Relaxed surfaces of Sm3B12Si2 (Cmmm)

Miller indices refer to the conventional cell with roughly a = 4.1 Å, b = 23.6 Å, c = 4.1 Å. A slab's termination, or an adsorbate's site, needn't be the most stable one. Unless it was free, the lattice is the bulk crystal's, which may come from another functional.

A (010) slab with Si4Sm2 beyond the crystal's formula (24 B, 8 Si and 8 Sm atoms), relaxed in r2SCAN:
40
Lattice="4.129 0 0 0 8.2964 0 0 0 30.5631" pbc="T T F"
Sm 0 0 8.05
Si 2.065 2.023 8.813
Si 2.065 6.273 8.813
Si 2.065 4.148 9.92
Si 2.065 0 10.06
Sm 0 2.084 11.282
Sm 0 6.213 11.282
B 2.065 4.148 11.924
B 2.065 0 12.018
B 2.065 1.245 13.239
B 2.065 2.907 13.192
B 0.824 4.148 13.215
B 3.305 4.148 13.215
B 2.065 5.389 13.192
B 2.065 7.051 13.239
B 0.822 0 13.261
B 3.307 0 13.261
B 2.065 4.148 14.433
B 2.065 0 14.488
Sm 0 2.074 15.282
Sm 0 6.222 15.282
B 2.065 0 16.13
B 2.065 4.148 16.075
B 0.824 0 17.348
B 3.305 0 17.348
B 2.065 2.903 17.324
B 0.822 4.148 17.302
B 3.307 4.148 17.302
B 2.065 5.394 17.324
B 2.065 1.241 17.371
B 2.065 7.055 17.371
B 2.065 4.148 18.545
B 2.065 0 18.639
Sm 0 2.064 19.281
Sm 0 6.232 19.281
Si 2.065 4.148 20.503
Si 2.065 0 20.643
Si 2.065 2.125 21.75
Si 2.065 6.171 21.75
Sm 0 4.148 22.513

A (010) slab (24 B, 4 Si and 6 Sm atoms), relaxed in r2SCAN:
34
Lattice="4.1482 0 0 0 8.258 0 0 0 27.9166" pbc="T T F"
Si 0 2.065 7.481
Si 2.074 2.065 8.67
Sm 0 0.054 10.089
Sm 0 4.075 10.089
B 2.074 6.194 10.553
B 2.074 2.065 10.653
B 2.074 0.821 11.931
B 0.829 2.065 11.906
B 3.319 2.065 11.906
B 2.074 3.308 11.931
B 2.074 4.964 11.874
B 0.836 6.194 11.863
B 3.312 6.194 11.863
B 2.074 7.423 11.874
B 2.074 6.194 13.117
B 2.074 2.065 13.161
Sm 0 0 13.958
Sm 0 4.129 13.958
B 2.074 2.065 14.8
B 2.074 6.194 14.755
B 2.074 0.835 16.042
B 2.074 3.294 16.042
B 2.074 4.95 15.986
B 0.829 6.194 16.01
B 3.319 6.194 16.01
B 2.074 7.437 15.986
B 0.836 2.065 16.054
B 3.312 2.065 16.054
B 2.074 6.194 17.264
B 2.074 2.065 17.363
Sm 0 4.183 17.827
Sm 0 8.204 17.827
Si 2.074 6.194 19.246
Si 0 6.194 20.435

A (010) slab with Si2Sm2 beyond the crystal's formula (12 B, 4 Si and 5 Sm atoms), relaxed in r2SCAN:
21
Lattice="4.129 0 0 0 4.1482 0 0 0 30.5631" pbc="T T F"
Sm 0 0 7.993
Si 2.065 2.074 8.757
Si 2.065 0 9.991
Sm 0 2.074 11.304
B 2.065 0 11.975
B 0.823 0 13.228
B 3.306 0 13.228
B 2.065 1.245 13.226
B 2.065 2.903 13.226
B 2.065 0 14.462
Sm 0 2.074 15.282
B 2.065 0 16.101
B 0.823 0 17.335
B 3.306 0 17.335
B 2.065 1.245 17.337
B 2.065 2.903 17.337
B 2.065 0 18.588
Sm 0 2.074 19.259
Si 2.065 0 20.572
Si 2.065 2.074 21.806
Sm 0 0 22.57

A (010) slab with B12Si6Sm beyond the crystal's formula (48 B, 12 Si and 10 Sm atoms), relaxed in r2SCAN:
70
Lattice="4.1482 0 0 0 8.258 0 0 0 39.4189" pbc="T T F"
Si 0 2.944 7.508
Si 0 5.314 7.508
Si 2.074 2.724 8.679
Si 2.074 5.534 8.679
Sm 0 4.129 10.346
B 2.074 2.134 10.633
B 2.074 6.124 10.633
B 2.074 0.826 11.803
B 2.074 7.432 11.803
B 0.835 2.045 11.883
B 3.313 2.045 11.883
B 0.835 6.213 11.883
B 3.313 6.213 11.883
B 2.074 3.297 11.999
B 2.074 4.961 11.999
B 2.074 2.01 13.127
B 2.074 6.248 13.127
Sm 0 0 13.777
Sm 0 4.129 14.044
B 2.074 2.032 14.77
B 2.074 6.226 14.77
B 2.074 0.821 16.007
B 0.83 2.056 16.013
B 3.318 2.056 16.013
B 2.074 3.305 15.983
B 2.074 4.954 15.983
B 0.83 6.202 16.013
B 3.318 6.202 16.013
B 2.074 7.438 16.007
B 2.074 2.069 17.257
B 2.074 6.189 17.257
Sm 0 0 17.889
Sm 0 4.129 17.891
Si 2.074 2.073 19.228
Si 2.074 6.185 19.228
Si 0 2.056 20.191
Si 0 6.202 20.191
Sm 2.074 0 21.528
Sm 2.074 4.129 21.53
B 0 2.06 22.161
B 0 6.198 22.161
B 0 0.825 23.436
B 1.244 2.073 23.406
B 2.904 2.073 23.406
B 0 3.309 23.412
B 0 4.95 23.412
B 1.244 6.185 23.406
B 2.904 6.185 23.406
B 0 7.434 23.436
B 0 2.097 24.649
B 0 6.161 24.649
Sm 2.074 0 25.375
Sm 2.074 4.129 25.642
B 0 2.119 26.292
B 0 6.139 26.292
B 0 0.832 27.42
B 0 7.426 27.42
B 1.239 2.084 27.536
B 2.909 2.084 27.536
B 1.239 6.174 27.536
B 2.909 6.174 27.536
B 0 3.303 27.616
B 0 4.955 27.616
B 0 1.995 28.786
B 0 6.263 28.786
Sm 2.074 0 29.073
Si 0 1.405 30.74
Si 0 6.853 30.74
Si 2.074 1.185 31.911
Si 2.074 7.073 31.911
